Relaxed structures: Fm-3m MgS(100) on I-42m Cu2ZnGeS4(001)

2 cells of MgS(100) on 1 of Cu2ZnGeS4(001), with [010] along [100]; the film is strained by +1.6% and +1.6% in the plane and −0.7% along its normal. The learned potential PET-MAD placed the film on the substrate, for up to three pairs of terminations. DFT then relaxed up to 6 Å on each side of the interface, with the rest of the substrate held and the rest of the film rigid, and the same atoms of each slab alone.

The interface (10 Cu, 5 Ge, 14 Mg, 34 S and 5 Zn atoms), relaxed in r2SCAN+rVV10:
68
Lattice="5.2623 0 0 0 5.2623 0 0 0 56" pbc="T T F"
Cu 2.623 0.004 6.862
S 1.218 1.538 7.12
S 4.032 3.737 7.119
Zn 5.259 0.003 8.452
Ge 2.628 2.635 8.497
S 3.899 1.348 9.85
S 1.359 3.926 9.85
Cu 0.004 2.632 11.127
Cu 2.632 0.003 11.153
S 1.276 1.276 12.447
S 3.986 3.986 12.447
Ge 0 0 13.792
Zn 2.631 2.631 13.792
S 3.986 1.276 15.138
S 1.276 3.986 15.138
Cu 2.631 0 16.437
Cu 0 2.631 16.437
S 1.355 1.355 17.737
S 3.907 3.907 17.737
Zn 0 0 19.082
Ge 2.631 2.631 19.082
S 3.907 1.355 20.428
S 1.355 3.907 20.428
Cu 2.631 0 21.727
Cu 0 2.631 21.727
S 1.276 1.276 23.027
S 3.986 3.986 23.027
Ge 0 0 24.373
Zn 2.631 2.631 24.373
S 3.986 1.276 25.718
S 1.276 3.986 25.718
Cu 0.001 2.63 27.019
Cu 2.632 5.262 27.006
S 1.369 1.355 28.306
S 3.895 3.905 28.306
Zn 0 5.261 29.636
Ge 2.631 2.631 29.666
S 3.994 1.425 30.975
S 1.268 3.836 30.975
Cu 2.626 0.003 32.017
S 1.338 1.264 33.647
S 3.922 3.999 33.647
Mg 4.046 1.454 33.717
Mg 1.215 3.809 33.718
Mg 1.342 1.277 36.218
S 3.962 1.34 36.246
S 1.3 3.922 36.246
Mg 3.92 3.985 36.217
S 1.316 1.315 38.81
Mg 3.947 1.315 38.81
Mg 1.316 3.946 38.81
S 3.947 3.946 38.81
Mg 1.316 1.315 41.382
S 3.947 1.315 41.382
S 1.316 3.946 41.382
Mg 3.947 3.946 41.382
S 1.316 1.315 43.954
Mg 3.947 1.315 43.954
Mg 1.316 3.946 43.954
S 3.947 3.946 43.954
S 3.947 1.312 46.497
S 1.315 3.943 46.497
Mg 1.318 1.315 46.571
Mg 3.949 3.946 46.571
Mg 3.947 1.315 48.985
Mg 1.315 3.946 48.985
S 1.316 1.312 49.163
S 3.947 3.943 49.163

The strained slab of Fm-3m MgS(100) alone (14 Mg and 14 S atoms), relaxed in r2SCAN+rVV10:
28
Lattice="5.2623 0 0 0 5.2623 0 0 0 28.8" pbc="T T F"
S 1.316 1.312 6.606
S 3.947 3.943 6.606
Mg 3.947 1.313 6.787
Mg 1.316 3.945 6.787
Mg 1.316 1.314 9.21
Mg 3.947 3.945 9.21
S 3.947 1.314 9.274
S 1.316 3.945 9.274
S 1.316 1.317 11.828
Mg 3.948 1.317 11.828
Mg 1.316 3.948 11.828
S 3.948 3.948 11.828
Mg 1.316 1.317 14.4
S 3.948 1.317 14.4
S 1.316 3.948 14.4
Mg 3.948 3.948 14.4
S 1.316 1.317 16.972
Mg 3.948 1.317 16.972
Mg 1.316 3.948 16.972
S 3.948 3.948 16.972
S 3.947 1.313 19.514
S 1.316 3.945 19.514
Mg 1.319 1.317 19.588
Mg 3.95 3.948 19.588
Mg 3.947 1.317 22.003
Mg 1.316 3.948 22.003
S 1.316 1.314 22.181
S 3.947 3.945 22.181
